Computed properties of CuZnF5 (C2/m)

This crystal was derived from CuHgF5 (P-1; itself a constructed crystal) by replacing Hg by Zn.

PBEsol: plane-wave DFT (GPAW), gave the structure
SevenNet-0: machine-learned potential, relaxed for itself

Computing times, on virtual CPUs of a shared Intel Xeon server
Method | k-points | One run
PBEsol (GPAW) | 10×10×10 | 4.5 min on 8 CPUs
r2SCAN (VASP) | 10×10×10 | not given
SevenNet-0 | n/a | under 1 s on 1 CPU
PBEsol+DMFT (w2dynamics) | 10×10×10 | not given
One run is the wall time to compute the 7-atom cell from scratch, at fixed geometry with those k-points, plus any analysis of its bands, orbitals and charges, which differs between methods. DMFT's k-points and times are for primitive cells, which can have fewer atoms, and one run covers its bands and all the iterations of its loop.

A machine-learned potential finds that this structure, once disturbed, distorts and gains at least 15 meV per atom. PBEsol often misses the gap of magnetic compounds like this one. The density of states is a broadened average over interpolated bands, and can be 20% or more from the value at the Fermi level itself. The spins were started parallel, and another order may lie lower.

Property | PBEsol | SevenNet-0
Formation energy (eV/atom) | −1.651 | −1.667
Spin moment per atom (μB) | 0.16 | n/a
Volume per atom (Å³) | 11.89 | 12.62
Bulk modulus (GPa) | n/a | 47
Density of states at E_F (states/eV per atom) | 0.18 | n/a

It has no band gap in PBEsol, and the states at the Fermi level are mainly Cu d and F p. Local-orbital vdW-DF-cx in the program SIESTA has no result, as it relaxes the parent to another structure. Dynamical mean-field theory (PBEsol+DMFT in w2dynamics; U = 9.4 eV and J = 0.98 eV on Cu d; a static U of 12 eV on F p) describes the paramagnet at 600 K. Such results depend on U and J, and a gap is typically 0.6 eV off. The paramagnet is an insulator, whose states are 4% Cu d just below the gap and 91% just above. It has a gap of about 4.0 eV and unscreened d moments of up to 1.8 μB.

At 0 K, SevenNet-0 finds it unstable, with imaginary vibration at the zone centre (down to 30i cm⁻¹).

The crystal is monoclinic (C2/m). Its primitive cell in extended XYZ format, in Å:
7
Lattice="3.6846 0.0284 0.027 1.8063 4.6827 0.0144 1.8002 0.875 4.8534" pbc="T T T"
F 1.842 0.014 0.014
F 1.805 1.802 3.171
F 5.486 3.784 1.724
F 3.626 3.885 3.961
F 3.665 1.701 0.933
Cu 0 0 0
Zn 3.646 2.793 2.447